Relaxed point defects in HfO2 (P21/c)

Each is one defect in a periodic cell, named by the atoms that it adds and removes. Nearby atoms may have rearranged, and its site needn't be the most stable one. Unless it was free, the lattice is the bulk crystal's, which may come from another functional.

F in place of one O atom (FHf24O47, charge -3), loosely relaxed in r2SCAN:
72
Lattice="5.9795 -5.1809 -5.2321 5.9795 5.1809 -5.2321 3.3849 0 10.4436" pbc="T T T"
O 8.444 0.854 -7.001
Hf 10.2 -0.207 -6.758
Hf 7.297 -2.825 -6.341
Hf 7.288 2.388 -6.269
O 9.028 -1.74 -6.066
O 10.763 1.263 -5.33
O 6.231 -1.243 -5.193
O 11.349 -1.24 -5.133
O 6.174 3.94 -5.09
O 8.16 -3.568 -4.535
O 7.951 1.808 -4.348
Hf 9.77 -2.374 -4.186
Hf 9.71 2.821 -4.161
Hf 4.714 -2.305 -3.945
Hf 6.83 0.124 -3.692
Hf 11.951 0.257 -3.714
O 8.754 -0.724 -3.523
F 6.847 -2.113 -3.066
O 5.256 -3.984 -2.74
O 5.213 1.413 -2.688
O 10.412 1.381 -2.711
O 10.941 -1.329 -2.503
O 5.796 3.84 -2.497
O 2.449 0.883 -1.87
O 7.579 -4.334 -1.795
O 7.568 0.803 -1.798
O 12.711 0.898 -1.804
Hf 4.283 -0.312 -1.649
Hf 9.338 -0.201 -1.557
Hf 14.432 -0.189 -1.524
Hf 6.314 -2.729 -1.16
Hf 6.41 2.345 -1.115
O 8.135 -1.68 -0.82
O 8.147 3.43 -0.819
O 2.94 -1.688 -0.741
O 4.899 1.27 -0.1
O 9.974 1.265 -0.12
O 5.358 -1.23 0.107
O 10.462 -1.235 0.098
O 7.117 -3.425 0.798
O 7.189 1.719 0.802
O 12.285 1.753 0.835
Hf 8.848 -2.351 1.046
Hf 8.875 2.82 1.09
Hf 0.899 0.246 1.525
Hf 5.967 0.232 1.513
Hf 11.12 0.244 1.522
O 2.599 -0.855 1.845
O 7.689 -0.865 1.806
O 12.813 -0.877 1.796
O 7.699 4.339 1.792
O 9.46 -3.822 2.481
O 9.537 1.345 2.482
O 4.412 1.354 2.503
O 4.915 -1.301 2.737
O 10.015 -1.332 2.684
O 9.986 3.856 2.742
O 6.746 0.909 3.393
Hf 3.304 -0.205 3.706
Hf 8.454 -0.225 3.704
Hf 5.566 2.383 4.134
Hf 5.589 -2.762 4.181
O 7.252 -1.653 4.45
O 7.271 3.487 4.407
O 9.146 -3.916 5.113
O 3.973 1.283 5.101
O 9.076 1.25 5.11
O 4.441 -1.244 5.346
O 6.307 1.728 5.998
Hf 8.039 2.805 6.325
Hf 5.117 0.246 6.764
O 6.74 -0.873 7.001

F in place of one O atom (FHf24O47, charge -2, atomic moments summing to 0.7 μB), loosely relaxed in r2SCAN:
72
Lattice="5.9795 -5.1809 -5.2321 5.9795 5.1809 -5.2321 3.3849 0 10.4436" pbc="T T T"
O 8.463 0.856 -7.012
Hf 10.211 -0.214 -6.76
Hf 7.312 -2.829 -6.341
Hf 7.295 2.376 -6.286
O 9.032 -1.736 -6.062
O 10.8 1.258 -5.34
O 6.212 -1.239 -5.165
O 11.362 -1.253 -5.136
O 6.2 3.938 -5.097
O 8.165 -3.574 -4.537
O 7.979 1.776 -4.369
Hf 9.786 -2.374 -4.185
Hf 9.734 2.807 -4.156
Hf 4.692 -2.339 -4.013
Hf 6.871 0.128 -3.686
Hf 11.974 0.242 -3.721
O 8.783 -0.717 -3.529
F 6.891 -2.086 -3.04
O 5.265 -3.949 -2.736
O 5.278 1.373 -2.723
O 10.435 1.372 -2.719
O 10.955 -1.335 -2.501
O 5.796 3.831 -2.499
O 2.482 0.894 -1.883
O 7.59 -4.343 -1.8
O 7.6 0.801 -1.798
O 12.731 0.887 -1.815
Hf 4.259 -0.295 -1.599
Hf 9.365 -0.208 -1.55
Hf 14.448 -0.2 -1.533
Hf 6.363 -2.741 -1.146
Hf 6.435 2.342 -1.116
O 2.972 -1.696 -0.755
O 8.164 -1.691 -0.817
O 8.167 3.425 -0.824
O 4.908 1.26 -0.119
O 9.994 1.257 -0.126
O 5.362 -1.243 0.102
O 10.482 -1.248 0.102
O 7.147 -3.436 0.788
O 7.197 1.717 0.799
O 12.3 1.739 0.823
Hf 8.873 -2.36 1.052
Hf 8.894 2.813 1.084
Hf 0.913 0.239 1.524
Hf 5.99 0.227 1.512
Hf 11.132 0.228 1.52
O 2.605 -0.876 1.837
O 7.707 -0.872 1.803
O 12.829 -0.883 1.794
O 7.721 4.331 1.787
O 9.497 -3.838 2.475
O 4.428 1.346 2.491
O 9.55 1.337 2.479
O 4.926 -1.312 2.727
O 10.029 -1.336 2.697
O 10.015 3.85 2.733
O 6.754 0.891 3.395
Hf 3.326 -0.212 3.699
Hf 8.465 -0.224 3.698
Hf 5.583 2.378 4.129
Hf 5.595 -2.777 4.16
O 7.273 -1.681 4.439
O 7.296 3.472 4.403
O 9.149 -3.914 5.107
O 3.995 1.27 5.096
O 9.097 1.253 5.097
O 4.466 -1.253 5.338
O 6.324 1.724 5.997
Hf 8.055 2.802 6.315
Hf 5.137 0.24 6.743
O 6.79 -0.871 6.995

F in place of one O atom (FHf24O47, charge -1), loosely relaxed in r2SCAN:
72
Lattice="5.9795 -5.1809 -5.2321 5.9795 5.1809 -5.2321 3.3849 0 10.4436" pbc="T T T"
O 8.525 0.922 -7.06
Hf 10.315 -0.165 -6.73
Hf 7.335 -2.784 -6.333
Hf 7.319 2.363 -6.319
O 9.036 -1.704 -6.042
O 10.576 1.317 -5.254
O 6.209 3.943 -5.155
O 6.235 -1.25 -5.117
O 11.31 -1.339 -5.12
O 8.044 -3.47 -4.439
O 7.966 1.783 -4.391
Hf 9.752 -2.362 -4.153
Hf 9.751 2.817 -4.128
Hf 11.958 0.224 -3.823
Hf 6.86 0.221 -3.695
O 8.576 -0.854 -3.426
O 5.397 -3.849 -2.776
O 10.4 1.329 -2.703
O 5.293 1.359 -2.737
O 5.767 -1.326 -2.502
O 10.893 -1.344 -2.524
O 5.875 3.861 -2.545
F 7.792 -4.207 -1.874
O 12.752 0.883 -1.873
O 2.508 0.885 -1.83
O 7.601 0.864 -1.795
Hf 14.436 -0.203 -1.601
Hf 4.227 -0.218 -1.527
Hf 9.327 -0.229 -1.539
Hf 6.446 2.398 -1.106
Hf 6.336 -2.861 -0.983
O 8.166 -1.755 -0.833
O 3.014 -1.67 -0.779
O 8.183 3.495 -0.831
O 4.883 1.249 -0.133
O 10.003 1.253 -0.113
O 10.498 -1.251 0.099
O 5.362 -1.241 0.105
O 7.163 -3.395 0.829
O 7.204 1.736 0.78
O 12.343 1.696 0.769
Hf 8.898 -2.363 1.043
Hf 8.919 2.812 1.068
Hf 0.87 0.18 1.433
Hf 6.028 0.236 1.488
Hf 11.16 0.219 1.531
O 7.737 -0.851 1.788
O 12.886 -0.861 1.801
O 7.73 4.316 1.754
O 2.601 -0.82 1.855
O 9.564 -3.837 2.45
O 4.454 1.314 2.473
O 9.566 1.338 2.48
O 4.967 -1.345 2.729
O 10.052 -1.32 2.711
O 10.041 3.847 2.696
O 6.759 0.885 3.392
Hf 3.483 -0.274 3.692
Hf 8.471 -0.215 3.679
Hf 5.61 -2.858 4.124
Hf 5.575 2.39 4.111
O 7.305 -1.71 4.413
O 7.294 3.471 4.39
O 9.132 -3.921 5.05
O 4.016 1.237 5.08
O 9.101 1.254 5.083
O 4.529 -1.267 5.324
O 6.321 1.728 6.007
Hf 8.068 -2.361 6.306
Hf 8.035 2.816 6.291
Hf 5.155 0.225 6.74
O 6.846 -0.884 7.025

F in place of one O atom (FHf48O95, charge +1), relaxed in r2SCAN:
144
Lattice="-4.2497 10.3618 -5.2184 -4.2497 -10.3618 -5.2184 -6.8444 0 10.4574" pbc="T T T"
Hf -7.636 0.172 -8.982
O -9.065 1.348 -7.91
O -8.663 -1.309 -7.707
O -6.856 -4.294 -7.024
F -6.815 0.887 -6.976
Hf -10.261 -0.217 -6.728
Hf -8.031 -2.798 -6.297
Hf -8.118 2.479 -6.241
O -6.322 -1.669 -6.009
O -6.331 3.433 -6.043
O -4.498 -9.118 -5.336
O -4.49 -3.924 -5.332
O -4.494 1.236 -5.338
O -9.622 1.268 -5.323
O -4.494 6.436 -5.335
O -9.124 -1.247 -5.094
O -7.288 -3.454 -4.417
O -7.293 1.699 -4.444
O -7.299 6.907 -4.403
Hf -5.577 -7.546 -4.124
Hf -10.696 -2.368 -4.119
Hf -5.58 -2.368 -4.123
Hf -5.582 2.802 -4.129
Hf -5.588 7.981 -4.13
Hf -8.478 -4.954 -3.693
Hf -3.358 -4.958 -3.688
Hf -8.476 0.215 -3.678
Hf -3.352 0.223 -3.684
Hf -8.472 5.411 -3.668
Hf -3.359 5.397 -3.691
O -6.759 -6.044 -3.409
O -11.873 -0.869 -3.392
O -6.759 -0.873 -3.397
O -6.759 4.304 -3.413
O -10.045 -3.841 -2.716
O -4.929 -3.833 -2.717
O -10.044 1.337 -2.709
O -4.926 1.341 -2.723
O -4.922 6.528 -2.72
O -4.466 -6.483 -2.477
O -9.559 -1.328 -2.475
O -4.442 -1.327 -2.49
O -9.556 3.85 -2.481
O -4.442 3.853 -2.487
O -7.738 -4.293 -1.803
O -2.619 -4.315 -1.795
O -12.85 0.871 -1.777
O -7.722 0.884 -1.802
O -2.615 0.876 -1.805
O -7.722 6.058 -1.798
Hf -6.04 -5.37 -1.521
Hf -11.129 -0.212 -1.504
Hf -6.012 -0.215 -1.513
Hf -6.007 4.966 -1.515
Hf -8.912 -2.796 -1.066
Hf -3.794 -2.803 -1.08
Hf -8.902 2.378 -1.071
Hf -3.786 2.381 -1.077
Hf -8.904 7.558 -1.07
O -7.186 -6.89 -0.785
O -12.316 -1.708 -0.773
O -7.191 -1.712 -0.786
O -2.071 -1.723 -0.802
O -7.186 3.47 -0.792
O -2.067 3.465 -0.792
O -7.184 8.649 -0.794
O -10.481 -3.916 -0.099
O -5.359 -3.928 -0.102
O -10.471 1.26 -0.097
O -5.346 1.26 -0.107
O -10.469 6.437 -0.1
O -5.351 6.445 -0.112
O -9.99 -6.433 0.134
O -4.871 -6.44 0.127
O -9.999 -1.252 0.141
O -4.871 -1.255 0.127
O -9.991 3.924 0.134
O -4.872 3.93 0.125
O -8.167 -8.641 0.822
O -13.282 -3.456 0.825
O -8.16 -3.461 0.819
O -8.152 1.722 0.815
O -3.029 1.718 0.813
O -8.158 6.902 0.816
O -13.288 1.707 0.862
Hf -6.468 -7.557 1.113
Hf -11.57 -2.373 1.102
Hf -6.445 -2.369 1.099
Hf -11.562 2.803 1.107
Hf -6.438 2.813 1.097
Hf -9.339 -4.962 1.538
Hf -9.321 0.227 1.53
Hf -4.218 0.219 1.534
Hf -9.332 5.395 1.538
O -7.624 -6.052 1.826
O -7.615 -0.866 1.821
O -2.483 -0.858 1.814
O -12.74 4.308 1.827
O -7.617 4.309 1.821
O -12.74 -0.852 1.871
O -10.903 -3.845 2.512
O -5.792 -3.843 2.511
O -10.914 1.318 2.518
O -5.782 1.338 2.505
O -10.907 6.506 2.51
O -5.3 -1.329 2.74
O -10.425 3.837 2.743
O -5.302 3.852 2.738
O -10.424 9.021 2.742
O -10.424 -6.516 2.751
O -10.399 -1.349 2.753
O -8.589 -4.326 3.433
O -8.597 0.868 3.431
O -3.46 0.888 3.418
O -8.59 6.051 3.428
Hf -11.99 -5.395 3.717
Hf -6.871 -5.404 3.717
Hf -11.867 -0.277 3.736
Hf -6.872 -0.215 3.711
Hf -11.993 4.962 3.71
Hf -6.872 4.966 3.709
Hf -4.655 2.377 4.146
Hf -9.767 7.54 4.142
Hf -9.772 -7.984 4.159
Hf -9.743 -2.836 4.161
Hf -9.762 2.378 4.154
O -8.054 -6.91 4.441
O -8.042 -1.727 4.431
O -8.052 3.464 4.433
O -6.224 1.259 5.117
O -10.855 9.102 5.343
O -10.855 -6.441 5.37
O -10.829 -1.269 5.354
O -5.736 -1.254 5.352
O -10.872 3.918 5.356
O -9.016 -3.469 6.046
O -9.032 1.727 6.045
Hf -7.3 -2.377 6.322
Hf -7.308 2.81 6.324
Hf -5.091 0.216 6.762
O -8.485 -0.872 7.039
O -8.488 4.313 7.046
O -6.659 1.334 7.731
Hf -7.751 -0.219 8.917

F in place of one O atom (FHf24O47, charge -1), loosely relaxed in HSE06:
72
Lattice="5.9795 -5.1809 -5.2321 5.9795 5.1809 -5.2321 3.3849 0 10.4436" pbc="T T T"
O 8.533 0.935 -7.068
Hf 10.336 -0.157 -6.72
Hf 7.342 -2.785 -6.332
Hf 7.321 2.362 -6.32
O 9.03 -1.694 -6.025
O 10.558 1.342 -5.25
O 11.308 -1.355 -5.12
O 6.225 -1.251 -5.114
O 6.199 3.945 -5.148
O 8.049 -3.487 -4.454
O 7.964 1.777 -4.396
Hf 9.746 -2.363 -4.157
Hf 9.737 2.819 -4.118
Hf 11.965 0.222 -3.845
Hf 6.859 0.218 -3.69
O 8.566 -0.866 -3.416
O 5.392 -3.847 -2.777
O 10.408 1.33 -2.708
O 5.297 1.352 -2.74
O 10.878 -1.351 -2.524
O 5.744 -1.328 -2.503
O 5.866 3.85 -2.543
F 7.824 -4.165 -1.901
O 12.76 0.89 -1.884
O 2.518 0.897 -1.846
O 7.611 0.87 -1.81
Hf 14.432 -0.203 -1.607
Hf 4.223 -0.224 -1.528
Hf 9.332 -0.232 -1.542
Hf 6.449 2.388 -1.107
Hf 6.34 -2.88 -0.967
O 2.997 -1.654 -0.762
O 8.172 -1.744 -0.815
O 8.182 3.496 -0.826
O 4.893 1.243 -0.138
O 10.015 1.25 -0.115
O 10.497 -1.255 0.104
O 5.333 -1.247 0.121
O 7.164 -3.383 0.844
O 7.212 1.722 0.767
O 12.35 1.688 0.755
Hf 8.9 -2.352 1.046
Hf 8.922 2.809 1.064
Hf 0.864 0.181 1.436
Hf 6.029 0.236 1.488
Hf 11.172 0.218 1.539
O 12.885 -0.872 1.81
O 7.74 -0.846 1.795
O 7.729 4.306 1.756
O 2.588 -0.824 1.868
O 9.573 -3.837 2.445
O 4.466 1.311 2.468
O 9.577 1.337 2.478
O 4.954 -1.343 2.735
O 10.047 -1.317 2.717
O 10.034 3.848 2.697
O 6.765 0.892 3.382
Hf 3.479 -0.272 3.695
Hf 8.47 -0.212 3.677
Hf 5.612 -2.865 4.121
Hf 5.58 2.389 4.109
O 7.3 -1.703 4.415
O 7.29 3.476 4.397
O 9.138 -3.919 5.049
O 4.024 1.241 5.076
O 9.111 1.256 5.077
O 4.518 -1.266 5.326
O 6.328 1.719 5.994
Hf 8.063 -2.357 6.297
Hf 8.032 2.817 6.289
Hf 5.156 0.228 6.74
O 6.836 -0.897 7.033

F in place of one O atom (FHf24O47, atomic moments summing to 0.7 μB), loosely relaxed in HSE06:
72
Lattice="5.9795 -5.1809 -5.2321 5.9795 5.1809 -5.2321 3.3849 0 10.4436" pbc="T T T"
O 8.507 0.892 -7.06
Hf 10.194 -0.228 -6.758
Hf 7.296 -2.8 -6.31
Hf 7.315 2.37 -6.326
O 9.011 -1.718 -6.025
O 10.841 1.266 -5.363
O 6.214 -1.262 -5.107
O 11.306 -1.255 -5.117
O 6.21 3.921 -5.121
O 8.036 -3.477 -4.401
O 8.043 1.725 -4.433
Hf 9.76 -2.379 -4.141
Hf 9.75 2.804 -4.112
Hf 6.869 0.224 -3.705
Hf 11.985 0.218 -3.719
O 8.577 -0.874 -3.426
O 10.419 1.289 -2.76
O 5.407 -3.835 -2.718
O 5.302 1.348 -2.743
O 5.762 -1.307 -2.504
O 10.888 -1.347 -2.508
O 5.807 3.875 -2.501
O 12.727 0.881 -1.854
F 7.651 -4.323 -1.782
O 2.492 0.892 -1.819
O 7.615 0.876 -1.824
Hf 14.418 -0.219 -1.563
Hf 4.194 -0.195 -1.539
Hf 9.33 -0.216 -1.548
Hf 6.456 2.387 -1.078
Hf 6.367 -2.712 -1.05
O 8.156 -1.761 -0.853
O 3.027 -1.689 -0.773
O 8.095 3.523 -0.75
O 9.977 1.242 -0.126
O 4.873 1.255 -0.122
O 5.358 -1.266 0.077
O 10.455 -1.271 0.101
O 7.19 -3.482 0.741
O 7.199 1.724 0.782
O 12.316 1.689 0.768
Hf 8.904 -2.391 1.058
Hf 8.896 2.811 1.07
Hf 0.861 0.173 1.457
Hf 6.02 0.232 1.511
Hf 11.122 0.214 1.505
O 7.764 -0.863 1.768
O 12.846 -0.882 1.809
O 2.608 -0.846 1.838
O 7.708 4.293 1.821
O 9.544 -3.844 2.478
O 4.442 1.327 2.494
O 9.578 1.335 2.478
O 5.098 -1.313 2.639
O 10.048 -1.339 2.724
O 10.022 3.851 2.722
O 6.769 0.886 3.384
Hf 3.501 -0.368 3.67
Hf 8.466 -0.225 3.671
Hf 5.535 -2.805 4.115
Hf 5.567 2.358 4.127
O 7.29 -1.706 4.422
O 7.28 3.465 4.424
O 9.122 -3.937 5.091
O 4.025 1.218 5.1
O 9.134 1.255 5.082
O 4.529 -1.282 5.36
O 6.328 1.703 6.008
Hf 8.018 -2.365 6.283
Hf 8.019 2.796 6.292
Hf 5.131 0.221 6.746
O 6.841 -0.884 7.041

Nb in place of one Hf atom (Hf23NbO48, charge -1, atomic moments summing to 1.8 μB), loosely relaxed in r2SCAN:
72
Lattice="5.9795 -5.1809 -5.2321 5.9795 5.1809 -5.2321 3.3849 0 10.4436" pbc="T T T"
O 8.456 0.843 -7.024
Hf 10.211 -0.206 -6.764
Hf 7.325 -2.826 -6.298
Hf 7.299 2.379 -6.322
O 9.033 -1.718 -6.053
O 10.853 1.249 -5.325
O 6.211 3.865 -5.184
O 6.227 -1.255 -5.112
O 11.35 -1.253 -5.118
O 8.071 -3.399 -4.45
O 8.04 1.729 -4.425
Hf 9.752 -2.371 -4.16
Hf 9.763 2.813 -4.145
Hf 6.875 0.218 -3.712
Hf 11.984 0.218 -3.705
O 8.609 -0.841 -3.43
O 5.2 -3.811 -2.664
O 5.306 1.32 -2.745
O 10.419 1.342 -2.729
O 5.809 -1.329 -2.502
O 10.908 -1.326 -2.495
O 5.756 3.799 -2.486
O 7.618 -4.287 -1.794
O 2.516 0.864 -1.823
O 7.617 0.871 -1.812
O 12.735 0.874 -1.82
Hf 4.224 -0.225 -1.537
Hf 9.333 -0.214 -1.533
Hf 14.463 -0.219 -1.542
Hf 6.434 -2.811 -1.088
Hf 6.436 2.371 -1.096
O 3.062 -1.742 -0.823
O 8.161 -1.715 -0.81
O 8.156 3.464 -0.814
O 4.88 1.252 -0.13
O 9.982 1.258 -0.128
O 5.364 -1.254 0.112
O 10.47 -1.254 0.113
O 7.186 -3.459 0.808
O 7.187 1.721 0.8
O 12.285 1.729 0.799
Hf 8.905 -2.376 1.08
Hf 8.904 2.813 1.069
Nb 0.846 0.216 1.544
Hf 6.01 0.219 1.519
Hf 11.124 0.216 1.525
O 2.645 -0.883 1.81
O 7.727 -0.871 1.797
O 12.829 -0.87 1.793
O 7.726 4.307 1.802
O 9.564 -3.858 2.476
O 4.446 1.341 2.486
O 9.543 1.339 2.481
O 4.944 -1.33 2.726
O 10.032 -1.342 2.723
O 10.053 3.845 2.691
O 6.756 0.875 3.408
Hf 3.345 -0.212 3.672
Hf 8.473 -0.225 3.693
Hf 5.581 -2.806 4.137
Hf 5.578 2.375 4.134
O 7.29 -1.714 4.412
O 7.273 3.481 4.413
O 9.071 -3.897 5.076
O 9.116 1.241 5.092
O 4.009 1.26 5.099
O 4.493 -1.252 5.326
O 6.326 1.724 6.016
Hf 8.058 -2.394 6.307
Hf 8.053 2.83 6.296
Hf 5.158 0.216 6.732
O 6.874 -0.872 7.014

Nb in place of one Hf atom (Hf23NbO48, charge -3), loosely relaxed in r2SCAN:
72
Lattice="5.9795 -5.1809 -5.2321 5.9795 5.1809 -5.2321 3.3849 0 10.4436" pbc="T T T"
O 8.418 0.796 -6.997
Hf 10.22 -0.222 -6.77
Hf 7.327 -2.887 -6.269
Hf 7.295 2.37 -6.347
O 9.035 -1.725 -6.032
O 10.855 1.245 -5.296
O 6.303 3.793 -5.23
O 11.372 -1.252 -5.114
O 6.238 -1.237 -5.116
O 8.079 -3.399 -4.441
O 8.045 1.724 -4.426
Hf 9.736 -2.365 -4.176
Hf 9.742 2.835 -4.151
Nb 6.677 -4.909 -3.766
Hf 6.866 0.226 -3.728
Hf 11.991 0.223 -3.691
O 8.611 -0.829 -3.424
O 5.327 1.332 -2.755
O 10.413 1.353 -2.726
O 5.052 -3.802 -2.593
O 5.832 -1.307 -2.493
O 10.909 -1.315 -2.49
O 5.788 3.796 -2.497
O 2.571 0.882 -1.872
O 7.563 -4.292 -1.829
O 7.626 0.882 -1.814
O 12.736 0.895 -1.829
Hf 4.234 -0.228 -1.559
Hf 9.326 -0.212 -1.532
Hf 14.517 -0.2 -1.501
Hf 6.414 -2.823 -1.108
Hf 6.425 2.374 -1.112
O 3.079 -1.758 -0.846
O 8.152 -1.713 -0.813
O 8.144 3.48 -0.82
O 4.889 1.25 -0.142
O 9.967 1.264 -0.135
O 5.363 -1.251 0.113
O 10.457 -1.249 0.114
O 7.202 -3.476 0.794
O 7.194 1.717 0.789
O 12.266 1.721 0.802
Hf 8.908 -2.383 1.078
Hf 8.906 2.833 1.062
Hf 6.006 0.227 1.51
Hf 11.119 0.207 1.547
O 2.612 -0.853 1.772
O 7.709 -0.883 1.79
O 7.731 4.3 1.821
O 12.752 -0.91 1.85
O 9.591 -3.881 2.444
O 4.445 1.346 2.475
O 9.521 1.346 2.473
O 9.993 -1.363 2.723
O 4.925 -1.322 2.717
O 10.095 3.849 2.658
O 6.762 0.894 3.384
Hf 3.299 -0.195 3.619
Hf 8.475 -0.24 3.703
Hf 5.581 -2.802 4.144
Hf 5.595 2.382 4.134
O 7.249 -1.668 4.421
O 7.271 3.511 4.416
O 8.944 -3.761 4.986
O 9.111 1.232 5.083
O 4.002 1.271 5.068
O 4.479 -1.239 5.305
O 6.336 1.74 5.988
Hf 8.095 -2.426 6.318
Hf 8.096 2.917 6.275
Hf 5.189 0.222 6.703
O 6.899 -0.857 7

Nb in place of one Hf atom (Hf23NbO48, charge -2, atomic moments summing to 0.9 μB), relaxed in r2SCAN:
72
Lattice="5.9795 -5.1809 -5.2321 5.9795 5.1809 -5.2321 3.3849 0 10.4436" pbc="T T T"
O 8.42 0.812 -6.999
Hf 10.235 -0.212 -6.771
Hf 7.339 -2.831 -6.3
Hf 7.297 2.378 -6.316
O 9.042 -1.731 -6.058
O 10.848 1.249 -5.293
O 6.214 3.877 -5.186
O 6.254 -1.25 -5.121
O 11.37 -1.251 -5.12
O 8.104 -3.41 -4.473
O 8.025 1.746 -4.406
Hf 9.751 -2.371 -4.176
Hf 4.731 -2.424 -4.126
Hf 9.749 2.828 -4.137
Hf 6.873 0.214 -3.712
Hf 11.981 0.227 -3.705
Nb 6.755 -4.881 -3.647
O 8.617 -0.832 -3.433
O 5.303 1.321 -2.747
O 10.417 1.35 -2.715
O 5.05 -3.789 -2.585
O 5.816 -1.292 -2.489
O 10.912 -1.321 -2.492
O 5.785 3.778 -2.505
O 7.586 -4.311 -1.764
O 2.517 0.853 -1.833
O 7.621 0.868 -1.809
O 12.74 0.874 -1.825
Hf 4.225 -0.234 -1.54
Hf 9.335 -0.216 -1.531
Hf 14.477 -0.222 -1.545
Hf 6.411 -2.81 -1.107
Hf 6.433 2.368 -1.104
O 3.058 -1.747 -0.82
O 8.162 -1.722 -0.819
O 8.158 3.457 -0.817
O 4.893 1.249 -0.138
O 9.983 1.256 -0.123
O 5.361 -1.253 0.115
O 10.471 -1.255 0.114
O 7.19 -3.459 0.808
O 7.192 1.717 0.801
O 12.299 1.709 0.795
Hf 8.904 -2.383 1.073
Hf 8.906 2.814 1.065
Hf 6.007 0.219 1.517
Hf 11.131 0.218 1.539
O 7.726 -0.872 1.792
O 12.826 -0.881 1.799
O 2.642 -0.843 1.795
O 7.728 4.304 1.799
O 9.575 -3.87 2.457
O 4.448 1.345 2.485
O 9.532 1.342 2.481
O 10.025 -1.352 2.716
O 4.95 -1.33 2.728
O 10.064 3.84 2.683
O 6.758 0.875 3.406
Hf 3.332 -0.211 3.652
Hf 8.478 -0.234 3.695
Hf 5.595 -2.809 4.149
Hf 5.58 2.376 4.132
O 7.298 -1.712 4.412
O 7.271 3.485 4.414
O 9.057 -3.888 5.034
O 9.111 1.24 5.093
O 4.013 1.258 5.088
O 4.495 -1.255 5.32
O 6.329 1.727 6.011
Hf 8.068 2.839 6.296
Hf 5.177 0.206 6.722
O 6.89 -0.875 7.01

Nb in place of one Hf atom (Hf47NbO96, charge +1), relaxed in r2SCAN:
144
Lattice="-4.2497 10.3618 -5.2184 -4.2497 -10.3618 -5.2184 -6.8444 0 10.4574" pbc="T T T"
Nb -7.594 0.243 -8.926
O -9.13 1.312 -7.979
O -8.674 -1.316 -7.706
O -6.862 -4.309 -7.017
O -6.884 0.853 -7.049
Hf -10.268 -0.227 -6.727
Hf -8.035 -2.805 -6.292
Hf -8.041 2.392 -6.286
O -6.317 -1.714 -6.025
O -6.32 3.452 -6.024
O -4.469 -9.117 -5.319
O -4.493 -3.928 -5.332
O -9.604 1.262 -5.344
O -4.504 1.252 -5.336
O -4.488 6.454 -5.332
O -9.127 -1.256 -5.093
O -7.295 -3.457 -4.407
O -7.289 1.714 -4.42
O -7.291 6.906 -4.399
Hf -5.591 -7.535 -4.134
Hf -10.694 -2.373 -4.116
Hf -5.576 -2.375 -4.124
Hf -5.578 2.812 -4.124
Hf -5.582 7.988 -4.114
Hf -8.477 -4.961 -3.685
Hf -3.355 -4.965 -3.69
Hf -8.467 0.214 -3.688
Hf -3.361 0.219 -3.691
Hf -8.473 5.4 -3.679
Hf -3.36 5.402 -3.686
O -6.755 -6.043 -3.408
O -11.873 -0.868 -3.395
O -6.749 -0.869 -3.408
O -6.754 4.312 -3.406
O -10.042 -3.844 -2.709
O -4.921 -3.848 -2.718
O -10.038 1.331 -2.719
O -4.923 1.339 -2.719
O -4.927 6.527 -2.712
O -4.453 -6.527 -2.484
O -9.557 -1.33 -2.48
O -4.436 -1.335 -2.483
O -9.561 3.847 -2.477
O -4.442 3.852 -2.485
O -7.731 -4.307 -1.793
O -2.612 -4.313 -1.799
O -12.849 0.878 -1.777
O -7.727 0.871 -1.799
O -2.609 0.874 -1.802
O -7.732 6.054 -1.791
Hf -6.015 -5.391 -1.512
Hf -11.125 -0.211 -1.511
Hf -6.009 -0.216 -1.514
Hf -6.015 4.967 -1.511
Hf -8.9 -2.801 -1.072
Hf -3.783 -2.805 -1.074
Hf -8.9 2.372 -1.076
Hf -3.794 2.377 -1.078
Hf -8.91 7.556 -1.071
O -7.187 -6.896 -0.79
O -12.302 -1.717 -0.784
O -7.184 -1.717 -0.791
O -2.042 -1.724 -0.791
O -7.187 3.461 -0.792
O -2.064 3.457 -0.801
O -7.188 8.645 -0.789
O -10.482 -3.912 -0.095
O -5.353 -3.922 -0.106
O -10.481 1.263 -0.099
O -5.356 1.258 -0.106
O -10.475 6.435 -0.099
O -5.358 6.44 -0.104
O -9.992 -6.432 0.132
O -4.872 -6.439 0.127
O -9.994 -1.252 0.133
O -4.869 -1.256 0.129
O -9.993 3.923 0.139
O -4.874 3.924 0.126
O -8.164 -8.644 0.821
O -13.275 -3.451 0.83
O -8.162 -3.46 0.819
O -8.166 1.722 0.819
O -3.037 1.717 0.81
O -8.164 6.907 0.821
O -13.294 1.678 0.857
Hf -6.448 -7.556 1.098
Hf -11.555 -2.385 1.089
Hf -6.443 -2.372 1.1
Hf -11.527 2.821 1.116
Hf -6.444 2.807 1.099
Hf -9.333 -4.963 1.539
Hf -9.337 0.219 1.539
Hf -4.223 0.219 1.537
Hf -9.329 5.403 1.538
O -7.624 -6.058 1.828
O -7.626 -0.871 1.822
O -2.503 -0.873 1.823
O -12.797 -0.845 1.808
O -12.74 4.29 1.831
O -7.617 4.314 1.821
O -10.906 -3.846 2.506
O -5.796 -3.849 2.509
O -10.925 1.334 2.509
O -5.79 1.333 2.508
O -10.904 6.51 2.513
O -10.42 -6.518 2.744
O -10.468 -1.33 2.736
O -5.31 -1.33 2.742
O -10.42 3.845 2.74
O -5.307 3.848 2.739
O -10.428 9.026 2.764
O -8.6 -4.317 3.436
O -8.607 0.865 3.432
O -3.467 0.881 3.421
O -8.593 6.053 3.432
Hf -11.991 -5.391 3.713
Hf -6.882 -5.4 3.713
Hf -11.983 -0.214 3.732
Hf -6.881 -0.216 3.714
Hf -11.99 4.968 3.718
Hf -6.872 4.964 3.709
Hf -9.777 -7.975 4.129
Hf -4.655 2.376 4.148
Hf -9.757 7.546 4.149
Hf -9.773 -2.81 4.153
Hf -9.77 2.375 4.156
O -8.059 -1.722 4.432
O -8.054 3.461 4.43
O -8.061 -6.915 4.455
O -6.226 1.258 5.12
O -10.848 -6.446 5.358
O -10.855 -1.252 5.356
O -5.747 -1.256 5.36
O -10.859 3.933 5.358
O -10.821 9.151 5.407
O -9.029 -3.465 6.044
O -9.034 1.724 6.043
Hf -7.313 -2.378 6.324
Hf -7.314 2.811 6.317
Hf -5.089 0.216 6.762
O -8.486 -0.869 7.047
O -8.485 4.317 7.043
O -6.662 1.341 7.736
Hf -7.749 -0.215 8.924
